Relaxed structures from a DFT study of these cases:
- methoxo(methyl)bis(methylcyclopentadienyl)hafnium adsorbed on a full inhibitor layer of butanethiol (bound by BuSH → C4H9* + S* + ½ H2; 2.7 per nm²) on bare W(110)
- the reaction Hf(MeCp)2Me(OMe) → C14H19HfO* + H* (by C-H scission; Hf(MeCp)2Me(OMe) = methoxo(methyl)bis(methylcyclopentadienyl)hafnium) at a full inhibitor layer of butanethiol (bound by BuSH → C4H9* + S* + ½ H2; 2.7 per nm²) on bare W(110)
- the reaction [S]* + Hf(MeCp)2Me(OMe) → Me* + [S]Hf(MeCp)2(OMe)* (Hf(MeCp)2Me(OMe) = methoxo(methyl)bis(methylcyclopentadienyl)hafnium) at a full inhibitor layer of butanethiol (bound by BuSH → C4H9* + S* + ½ H2; 2.7 per nm²) on bare W(110)
- methoxo(methyl)bis(methylcyclopentadienyl)hafnium adsorbed on a full inhibitor layer of butanethiol (bound by BuSH → C4H9* + S* + ½ H2; 2.7 per nm²), less one molecule per cell, on bare W(110)

They can include metastable forms and reference structures, such as a clean host or a free molecule. Learned potentials proposed many of the starting structures, and made any amorphous part.

A slab (C26H47HfOS3W84), relaxed in r2SCAN+rVV10 with the first 42 atoms held:
162
Lattice="12.9382 0 0 -5.9863 11.47 0 0 0 27.5" pbc="T T F"
W 3.862 0.273 6
W 11.586 0.819 6
W 6.373 1.365 6
W 1.159 1.912 6
W 8.883 2.458 6
W 3.669 3.004 6
W -1.545 3.55 6
W 6.179 4.096 6
W 0.965 4.643 6
W 8.69 5.189 6
W 3.476 5.735 6
W -1.738 6.281 6
W 5.986 6.827 6
W 0.772 7.374 6
W 8.497 7.92 6
W 3.283 8.466 6
W -1.931 9.012 6
W 5.793 9.558 6
W 0.579 10.104 6
W -4.635 10.651 6
W 3.09 11.197 6
W 0 0 8.235
W 7.724 0.546 8.235
W 2.51 1.092 8.235
W 10.235 1.639 8.235
W 5.021 2.185 8.235
W -0.193 2.731 8.235
W 7.531 3.277 8.235
W 2.317 3.823 8.235
W 10.042 4.37 8.235
W 4.828 4.916 8.235
W -0.386 5.462 8.235
W 7.338 6.008 8.235
W 2.124 6.554 8.235
W -3.09 7.101 8.235
W 4.635 7.647 8.235
W -0.579 8.193 8.235
W 7.145 8.739 8.235
W 1.931 9.285 8.235
W -3.283 9.832 8.235
W 4.441 10.378 8.235
W -0.772 10.924 8.235
W -1.542 3.547 10.412
W 5.968 6.835 10.429
W 3.88 0.25 10.451
W 11.594 0.822 10.477
W 6.381 1.377 10.469
W 1.166 1.899 10.47
W 8.874 2.458 10.485
W 3.67 2.994 10.482
W 6.18 4.105 10.49
W 0.975 4.634 10.475
W 8.682 5.203 10.48
W 3.47 5.729 10.486
W -1.748 6.283 10.504
W 0.772 7.368 10.492
W 8.489 7.92 10.485
W 3.275 8.465 10.473
W -1.948 8.989 10.494
W 5.8 9.571 10.47
W 0.579 10.118 10.456
W -4.629 10.659 10.5
W 3.096 11.202 10.482
W 2.616 1.085 12.614
W 5.067 2.191 12.647
W -0.236 2.782 12.603
W 10.067 4.293 12.597
W 4.799 4.887 12.617
W 4.623 7.68 12.649
W 7.109 8.702 12.609
W 1.919 9.232 12.642
W 4.469 10.433 12.634
W -0.748 10.927 12.587
W 0.064 0.029 12.728
W 7.769 0.529 12.66
W 10.254 1.633 12.701
W 7.526 3.299 12.685
W 2.332 3.808 12.664
W -0.429 5.453 12.668
W 7.255 6.052 12.651
W 2.132 6.532 12.727
W -3.132 7.058 12.746
W -0.57 8.25 12.657
W -3.31 9.817 12.745
C 9.46 0.38 14.404
S 1.222 1.988 14.354
S 8.581 4.98 14.361
S -1.342 6.891 14.447
C 2.897 7.858 14.385
C -5.059 9.924 14.359
H 10.696 2.248 14.598
H 1.717 5.937 14.579
H 2.465 8.876 14.648
H 8.372 0.265 14.699
H 3.98 7.946 14.701
H 7.214 9.058 14.661
H -2.825 9.814 14.74
H 7.237 10.805 14.681
H 3.936 10.863 14.71
C 10.076 1.503 15.227
C 2.215 6.79 15.214
C -3.839 9.894 15.275
H 9.283 2.146 15.614
H 4.003 5.695 15.623
H 4.083 0.338 15.704
H 4.423 2.992 15.675
H 1.331 7.204 15.708
H -3.975 7.805 15.741
H 0.462 9.764 15.71
H -3.768 10.863 15.779
H 11.836 0.47 15.874
C 4.978 0.857 16.007
C 5.161 2.262 15.979
H 2.062 4.152 16.037
C 3.116 6.034 16.176
C 11.037 1.069 16.324
C -3.881 8.748 16.288
H -0.786 2.924 16.383
C 6.153 0.251 16.514
C 6.468 2.534 16.451
H 6.91 3.512 16.555
C 0.405 10.256 16.689
C 7.073 1.302 16.777
C 2.403 4.851 16.808
H -2.918 8.699 16.808
H 6.943 8.844 16.792
H 3.468 6.731 16.945
H 10.499 0.406 17.014
C 11.625 2.258 17.072
H 8.054 1.169 17.212
H 2.289 1.738 17.225
H -0.404 9.77 17.242
H 1.338 10.069 17.226
C 7.916 8.893 17.288
H 1.524 5.171 17.375
H 3.067 4.31 17.48
H 10.84 2.839 17.562
H -0.602 1.935 17.835
H -4.969 9.843 17.826
H -2.81 10.73 17.858
H 7.945 8.087 18.022
C 2.705 1.428 18.174
Hf 5.205 1.57 18.426
H 5.13 4.462 18.417
C 3.183 0.128 18.501
H 6.672 3.882 19.03
H 8.388 0.066 19.14
C 5.591 3.7 19.055
C 2.917 2.248 19.299
H 2.691 3.299 19.376
O 6.485 0.727 19.602
C 3.638 0.134 19.843
C 7.628 0.014 19.933
H -1.407 9.679 19.924
H 5.254 3.884 20.08
H 1.406 10.427 20.107
C 3.502 1.454 20.319
C -1.81 10.437 20.598
H 8.073 0.417 20.85
H -2.599 9.966 21.19
H 3.817 1.805 21.291
H -1.015 10.745 21.278

A slab (C26H47HfOS3W84), relaxed in r2SCAN+rVV10 with the first 42 atoms held:
162
Lattice="12.9382 0 0 -5.9863 11.47 0 0 0 27.5" pbc="T T F"
W 3.862 0.273 6
W 11.586 0.819 6
W 6.373 1.365 6
W 1.159 1.912 6
W 8.883 2.458 6
W 3.669 3.004 6
W -1.545 3.55 6
W 6.179 4.096 6
W 0.965 4.643 6
W 8.69 5.189 6
W 3.476 5.735 6
W -1.738 6.281 6
W 5.986 6.827 6
W 0.772 7.374 6
W 8.497 7.92 6
W 3.283 8.466 6
W -1.931 9.012 6
W 5.793 9.558 6
W 0.579 10.104 6
W -4.635 10.651 6
W 3.09 11.197 6
W 0 0 8.235
W 7.724 0.546 8.235
W 2.51 1.092 8.235
W 10.235 1.639 8.235
W 5.021 2.185 8.235
W -0.193 2.731 8.235
W 7.531 3.277 8.235
W 2.317 3.823 8.235
W 10.042 4.37 8.235
W 4.828 4.916 8.235
W -0.386 5.462 8.235
W 7.338 6.008 8.235
W 2.124 6.554 8.235
W -3.09 7.101 8.235
W 4.635 7.647 8.235
W -0.579 8.193 8.235
W 7.145 8.739 8.235
W 1.931 9.285 8.235
W -3.283 9.832 8.235
W 4.441 10.378 8.235
W -0.772 10.924 8.235
W -1.542 3.542 10.417
W 5.97 6.835 10.431
W 3.881 0.258 10.46
W 11.587 0.82 10.472
W 6.377 1.372 10.474
W 1.166 1.902 10.468
W 8.876 2.455 10.488
W 3.673 2.991 10.475
W 6.177 4.1 10.486
W 0.972 4.635 10.469
W 8.684 5.202 10.474
W 3.472 5.737 10.486
W -1.748 6.281 10.503
W 0.774 7.368 10.495
W 8.488 7.922 10.484
W 3.275 8.467 10.474
W -1.947 8.991 10.492
W 5.799 9.562 10.469
W 0.578 10.116 10.463
W -4.627 10.655 10.489
W 3.091 11.203 10.482
W 2.586 1.094 12.628
W -0.226 2.753 12.614
W 2.33 3.844 12.631
W 10.075 4.29 12.601
W 4.809 4.9 12.619
W 7.263 6.052 12.642
W 7.118 8.711 12.629
W 4.459 10.423 12.632
W -0.748 10.929 12.594
W 7.775 0.528 12.677
W 10.264 1.622 12.716
W 5.048 2.197 12.681
W 7.537 3.283 12.657
W -0.423 5.456 12.662
W 2.123 6.541 12.721
W -3.135 7.067 12.736
W 4.623 7.68 12.653
W -0.576 8.248 12.665
W 1.913 9.232 12.65
W -3.31 9.821 12.736
W -5.945 11.461 12.677
C 9.504 0.353 14.426
S 1.385 2.29 14.361
S 8.55 4.934 14.352
S -1.376 6.861 14.434
C 2.949 7.841 14.382
C -5.04 9.974 14.387
H 10.737 2.223 14.606
H 2.524 8.866 14.641
H 8.419 0.246 14.727
H 4.04 7.961 14.673
H -2.771 9.901 14.681
H 3.971 10.825 14.709
H -5.665 10.872 14.682
H 1.633 6.081 14.763
H 7.26 9.121 14.754
H 4.93 2.073 15.027
H 5.621 3.767 15.075
C 10.158 1.452 15.248
H 3.829 3.512 15.17
C -3.773 10.01 15.242
C 2.305 6.82 15.318
C 4.812 3.108 15.411
H 9.394 2.076 15.708
H -3.666 11.01 15.671
H 11.981 0.464 15.786
H 7.553 2.818 15.83
H 3.079 6.181 15.754
H -3.822 7.958 15.868
H 0.688 8.095 15.88
C 11.173 1.006 16.289
C -3.726 8.945 16.333
H -0.758 2.919 16.389
C 1.433 7.473 16.386
H -1.57 8.885 16.508
H 5.407 6.809 16.556
H 6.441 0.529 16.652
H 2.717 1.326 16.661
H 0.16 5.755 16.733
C 7.347 2.56 16.859
H 10.684 0.295 16.965
H 2.078 3.891 16.952
H 2.07 8.152 16.967
H -4.599 9.086 16.98
C 11.734 2.187 17.068
H 7.894 5.339 17.146
C -2.444 9.029 17.147
C 6.744 1.346 17.294
C 0.753 6.473 17.306
C 2.893 1.912 17.55
H 10.941 2.687 17.63
C 5.211 6.483 17.587
H -2.354 10.007 17.629
Hf 5.067 3.189 17.681
C 2.55 3.278 17.706
O 5.222 5.097 17.66
H -0.431 1.876 17.771
H 9.31 4.641 17.917
H 1.485 5.916 17.893
H 4.237 6.886 17.899
H -2.419 8.263 17.925
C 7.579 3.384 17.979
C 8.222 4.731 17.989
H 0.079 6.976 18.002
H 5.984 6.916 18.231
C 6.589 1.426 18.688
C 3.513 1.482 18.739
H 3.879 0.487 18.939
H 7.988 5.265 18.912
C 2.969 3.685 18.988
C 7.059 2.698 19.11
H 6.165 0.668 19.327
H 2.885 4.679 19.402
C 3.592 2.584 19.634
H 7.079 3.065 20.127
C 4.098 2.555 21.04
H 4.891 1.817 21.168
H 4.487 3.527 21.347
H 3.293 2.291 21.733
